Relaxed structures: Pnma MgB4(100) on I-42d CuBS2(110)

2 cells of MgB4(100) on 2 of CuBS2(110), with [001] along [1-10]; the film is strained by +2.9% and −4.9% in the plane and +2.4% along its normal. The learned potential PET-MAD placed the film on the substrate, for up to three pairs of terminations. DFT then relaxed up to 6 Å on each side of the interface, with the rest of the substrate held and the rest of the film rigid, and the same atoms of each slab alone.

The interface (150 B, 22 Cu, 32 Mg and 44 S atoms), relaxed in r2SCAN+rVV10:
248
Lattice="4.3286 5.5453 0 -7.1041 5.5453 0 0 0 56" pbc="T T F"
S -5.333 6.143 7.378
S 0.383 6.143 7.378
S -1.297 3.591 8.002
S -2.685 9.137 8.002
Cu -4.691 8.105 8.165
Cu 1.025 8.105 8.165
B -6.685 5.457 8.308
B -0.969 5.457 8.308
S -0.821 0.784 9.404
Cu -4.451 5.575 9.405
Cu 1.266 5.575 9.405
S -2.209 6.329 9.404
B -0.667 2.723 9.6
B -2.055 8.269 9.6
S 1.162 3.326 9.824
S -0.226 8.872 9.824
S -1.689 3.298 11.176
S -3.077 8.843 11.176
B -3.548 2.778 11.374
B 2.168 2.778 11.374
Cu -1.385 5.52 11.376
Cu -2.772 11.065 11.376
S -5.016 6.385 11.528
S 0.7 6.385 11.528
S -4.326 3.612 12.936
S 1.391 3.612 12.936
Cu -0.694 2.773 13.122
B -4.246 5.545 13.122
B 1.47 5.545 13.122
Cu -2.082 8.318 13.122
S -2.39 6.092 13.308
S 3.326 6.092 13.308
S -5.248 6.092 14.694
S 0.468 6.092 14.694
B 0 0 14.88
Cu -3.552 2.773 14.88
Cu 2.164 2.773 14.88
B -1.388 5.545 14.88
S -1.468 3.612 15.066
S -2.855 9.158 15.066
S -0.774 0.84 16.453
S -2.161 6.385 16.453
B -0.694 2.773 16.639
Cu -4.246 5.545 16.639
Cu 1.47 5.545 16.639
B -2.082 8.318 16.639
S 1.162 3.319 16.825
S -0.226 8.865 16.825
S -1.696 3.319 18.212
S -3.084 8.865 18.212
Cu 0 0 18.398
B -3.552 2.773 18.398
B 2.164 2.773 18.398
Cu -1.388 5.545 18.398
S -5.02 6.385 18.584
S 0.697 6.385 18.584
S -4.326 3.612 19.971
S 1.391 3.612 19.971
Cu -0.694 2.773 20.157
B -4.246 5.545 20.157
B 1.47 5.545 20.157
Cu -2.082 8.318 20.157
S -2.39 6.092 20.342
S 3.326 6.092 20.342
S -5.284 6.114 21.708
S 0.486 6.076 21.748
Cu -3.477 2.76 21.864
B -1.386 5.535 21.924
B 4.299 5.532 21.927
Cu 2.1 2.79 21.995
S -1.407 3.595 22.111
S -2.908 9.144 22.06
S -2.176 6.377 23.485
S -0.691 0.77 23.558
Cu -4.262 5.615 23.638
B -2.133 8.323 23.622
B -0.624 2.71 23.691
Cu 1.534 5.463 23.69
S -0.285 8.961 23.704
S 1.21 3.247 24.045
B 0.883 7.995 24.71
S -1.774 3.103 25.186
S -3.005 8.859 25.269
S 0.369 6.447 25.435
Cu -1.818 5.287 25.729
B -4.83 8.125 25.702
S -4.81 6.152 25.761
Cu -6.732 5.862 26.782
Mg 1.952 5.51 26.977
Mg -1.327 8.005 26.98
B -3.645 5.309 27.093
B 1.684 3.155 27.272
B 0.084 2.452 27.445
B 0.269 4.068 27.58
B -2.066 5.822 27.699
B -3.193 6.914 27.897
B -4.385 4.025 27.999
B -0.868 1.251 28.067
B -0.485 5.381 28.24
B -4.014 8.254 28.203
B 1.979 7.124 28.845
B 0.669 8.24 28.824
B -1.546 9.892 28.815
B 4.233 5.431 28.89
Mg -1.56 3.645 29.226
B 0.394 6.492 29.283
B -3.178 9.262 29.348
Mg -5.077 6.445 29.38
Mg 1.412 3.834 29.653
B -0.824 1.222 29.849
B -4.382 4.017 29.826
Mg -2.013 6.519 29.899
B 3.267 5.064 30.339
B 1.869 6.11 30.308
B -0.255 7.87 30.321
B -1.672 8.889 30.317
B 0.037 2.358 30.813
B -3.538 5.113 30.835
B 0.418 6.492 31.13
B -3.129 9.262 31.153
B 1.502 1.975 31.631
B -0.692 3.675 31.636
B -2.062 4.73 31.631
B -4.24 6.45 31.653
B -0.456 5.398 32.145
Mg -2.69 2.555 32.225
Mg -6.238 5.327 32.237
B -4.001 8.17 32.157
Mg 2.209 5.176 32.53
Mg -1.343 7.949 32.53
B -0.002 2.305 32.626
B -3.554 5.078 32.626
B 1.605 2.968 33.137
B 0.236 4.022 33.14
B -1.947 5.74 33.137
B -3.316 6.794 33.14
B -0.867 1.205 33.628
B -4.419 3.978 33.628
B -0.48 5.364 33.956
B -4.032 8.137 33.956
B 4.178 5.411 34.446
B 0.626 8.184 34.446
B 1.995 7.131 34.45
B -1.557 9.903 34.45
B 0.388 6.465 34.956
B -3.164 9.238 34.956
Mg -1.73 3.79 35.058
Mg -5.282 6.563 35.058
Mg 1.268 3.929 35.329
Mg -2.284 6.702 35.329
B -0.841 1.245 35.426
B -4.393 4.018 35.426
B 3.248 5.073 35.936
B 1.881 6.131 35.936
B -0.304 7.845 35.936
B -1.671 8.903 35.936
B 0.026 2.345 36.428
B -3.526 5.117 36.428
B 0.411 6.504 36.755
B -3.141 9.277 36.755
B 1.494 1.969 37.248
B -0.693 3.683 37.247
B -2.058 4.742 37.248
B -4.245 6.456 37.247
B -0.453 5.401 37.758
B -4.005 8.174 37.758
Mg -2.674 2.542 37.856
Mg -6.226 5.315 37.856
Mg 2.209 5.176 38.129
Mg -1.343 7.949 38.129
B -0.002 2.305 38.225
B -3.554 5.078 38.225
B 1.605 2.968 38.735
B 0.236 4.022 38.739
B -1.947 5.74 38.735
B -3.316 6.794 38.739
B -0.867 1.205 39.227
B -4.419 3.978 39.227
B -0.48 5.364 39.555
B -4.032 8.137 39.555
B 4.178 5.411 40.045
B 1.995 7.131 40.049
B 0.626 8.184 40.045
B -1.557 9.903 40.049
B 0.388 6.465 40.555
B -3.164 9.238 40.555
Mg -1.73 3.79 40.657
Mg -5.282 6.563 40.657
Mg 1.268 3.929 40.928
Mg -2.284 6.702 40.928
B -0.841 1.245 41.025
B -4.393 4.018 41.025
B 3.248 5.073 41.535
B 1.881 6.131 41.534
B -0.304 7.845 41.535
B -1.671 8.903 41.534
B 0.026 2.345 42.027
B -3.526 5.117 42.027
B 0.411 6.504 42.353
B -3.141 9.277 42.353
B 1.494 1.969 42.846
B -0.693 3.683 42.846
B -2.058 4.742 42.846
B -4.245 6.456 42.846
B -0.453 5.401 43.356
B -4.005 8.174 43.356
Mg -2.674 2.542 43.455
Mg -6.226 5.315 43.455
Mg 2.209 5.176 43.727
Mg -1.343 7.949 43.727
B -0.002 2.305 43.824
B -3.554 5.078 43.824
B 1.598 2.963 44.37
B 0.238 4.022 44.371
B -1.954 5.736 44.37
B -3.314 6.795 44.371
B -0.833 1.245 44.884
B -4.385 4.017 44.884
B -0.465 5.384 45.105
B -4.017 8.157 45.105
B 4.194 5.439 45.677
B 2.014 7.14 45.676
B 0.642 8.211 45.677
B -1.538 9.913 45.676
B 0.388 6.471 46.041
B -3.164 9.243 46.041
Mg -1.663 3.831 46.201
Mg -5.215 6.604 46.201
B -0.878 1.191 46.739
B -4.431 3.964 46.739
B 3.193 5.001 47.067
B 1.832 6.062 47.066
B -0.359 7.774 47.067
B -1.72 8.835 47.066
Mg 1.235 3.889 47.392
Mg -2.317 6.661 47.392
B 0.316 6.38 47.839
B -3.236 9.152 47.839
B -0.155 2.115 48.004
B -3.707 4.887 48.004
B -0.631 5.168 48.439
B -4.183 7.94 48.439
B -0.839 3.563 48.467
B -2.135 4.573 48.464
B -4.391 6.336 48.467
B -5.687 7.346 48.464
Mg -2.759 2.428 48.651
Mg -6.311 5.201 48.651

The strained slab of Pnma MgB4(100) alone (128 B and 32 Mg atoms), relaxed in r2SCAN+rVV10:
160
Lattice="4.3286 5.5453 0 -7.1041 5.5453 0 0 0 34.56" pbc="T T F"
B 1.706 3.192 6.643
Mg 2.302 5.357 6.556
B -3.092 6.937 6.643
Mg -1.139 8.043 6.556
B 0.191 2.598 6.799
B 0.431 4.187 6.758
B -3.3 5.324 6.799
B -1.818 5.943 6.758
Mg -5.39 6.371 6.896
B -3.847 8.348 7.105
B -0.275 5.6 7.174
B -0.726 1.355 7.377
B -4.283 4.132 7.377
B 2.056 7.196 8.146
B 0.707 8.25 8.146
B 4.286 5.503 8.165
B -1.477 10.001 8.165
Mg -1.592 3.913 8.274
B 0.425 6.498 8.487
B -3.115 9.285 8.46
Mg 1.515 3.573 9.029
Mg -2.675 6.843 9.03
B -0.835 1.232 9.152
B -4.377 3.996 9.152
B 3.258 5.042 9.529
B 1.859 6.082 9.516
B -0.326 7.788 9.518
B -1.675 8.893 9.527
B 0.009 2.324 10.103
B -3.523 5.081 10.104
B 0.385 6.446 10.334
B -3.167 9.219 10.322
B 1.483 1.934 10.884
B -0.695 3.667 10.872
B -2.048 4.728 10.87
B -4.262 6.414 10.885
Mg -2.68 2.542 11.413
Mg -6.235 5.311 11.389
B -0.451 5.376 11.384
B -4.016 8.131 11.364
Mg 2.215 5.162 11.764
Mg -1.337 7.935 11.764
B 0.004 2.292 11.86
B -3.548 5.064 11.86
B 1.61 2.954 12.371
B 0.242 4.008 12.375
B -1.942 5.727 12.371
B -3.31 6.781 12.375
B -0.862 1.192 12.863
B -4.414 3.965 12.863
B -0.474 5.351 13.191
B -4.026 8.123 13.191
B 4.183 5.398 13.68
B 2.001 7.117 13.685
B 0.631 8.17 13.68
B -1.551 9.89 13.685
B 0.393 6.452 14.191
B -3.159 9.225 14.191
Mg -1.724 3.776 14.293
Mg -5.276 6.549 14.293
Mg 1.274 3.916 14.564
Mg -2.279 6.689 14.564
B -0.835 1.232 14.66
B -4.387 4.004 14.66
B 3.253 5.059 15.171
B 1.886 6.117 15.17
B -0.299 7.832 15.171
B -1.666 8.89 15.17
B 0.032 2.331 15.662
B -3.52 5.104 15.662
B 0.417 6.491 15.989
B -3.136 9.264 15.989
B 1.499 1.956 16.482
B -0.687 3.67 16.482
B -2.053 4.728 16.482
B -4.239 6.443 16.482
B -0.447 5.388 16.992
B -3.999 8.161 16.992
Mg -2.668 2.529 17.09
Mg -6.22 5.301 17.09
Mg 2.215 5.162 17.363
Mg -1.337 7.935 17.363
B 0.004 2.292 17.459
B -3.548 5.064 17.459
B 1.61 2.954 17.97
B 0.242 4.008 17.973
B -1.942 5.727 17.97
B -3.31 6.781 17.973
B -0.862 1.192 18.462
B -4.414 3.965 18.462
B -0.474 5.351 18.79
B -4.026 8.123 18.79
B 4.183 5.398 19.279
B 2.001 7.117 19.284
B 0.631 8.17 19.279
B -1.551 9.89 19.284
B 0.393 6.452 19.79
B -3.159 9.225 19.79
Mg -1.724 3.776 19.891
Mg -5.276 6.549 19.891
Mg 1.274 3.916 20.162
Mg -2.279 6.689 20.162
B -0.835 1.232 20.259
B -4.387 4.004 20.259
B 3.253 5.059 20.77
B 1.886 6.117 20.769
B -0.299 7.832 20.77
B -1.666 8.89 20.769
B 0.032 2.331 21.261
B -3.52 5.104 21.261
B 0.417 6.491 21.588
B -3.136 9.264 21.588
B 1.499 1.956 22.081
B -0.687 3.67 22.081
B -2.053 4.728 22.081
B -4.239 6.443 22.081
B -0.447 5.388 22.591
B -3.999 8.161 22.591
Mg -2.668 2.529 22.689
Mg -6.22 5.301 22.689
Mg 2.215 5.162 22.962
Mg -1.337 7.935 22.962
B 0.004 2.292 23.058
B -3.548 5.064 23.058
B 1.604 2.95 23.605
B 0.244 4.009 23.605
B -1.948 5.722 23.605
B -3.308 6.781 23.605
B -0.828 1.231 24.118
B -4.38 4.004 24.118
B -0.459 5.371 24.339
B -4.011 8.143 24.339
B 4.2 5.425 24.912
B 2.019 7.127 24.911
B 0.648 8.198 24.912
B -1.533 9.9 24.911
B 0.393 6.457 25.276
B -3.159 9.23 25.276
Mg -1.658 3.818 25.436
Mg -5.21 6.59 25.436
B -0.873 1.178 25.973
B -4.425 3.95 25.973
B 3.199 4.988 26.302
B 1.837 6.048 26.301
B -0.353 7.761 26.302
B -1.715 8.821 26.301
Mg 1.241 3.875 26.627
Mg -2.312 6.648 26.627
B 0.322 6.366 27.074
B -3.23 9.139 27.074
B -0.15 2.101 27.238
B -3.702 4.874 27.238
B -0.834 3.55 27.701
B -2.129 4.56 27.699
B -0.625 5.154 27.673
B -4.386 6.323 27.701
B -5.681 7.332 27.699
B -4.177 7.927 27.673
Mg -2.754 2.415 27.885
Mg -6.306 5.187 27.885
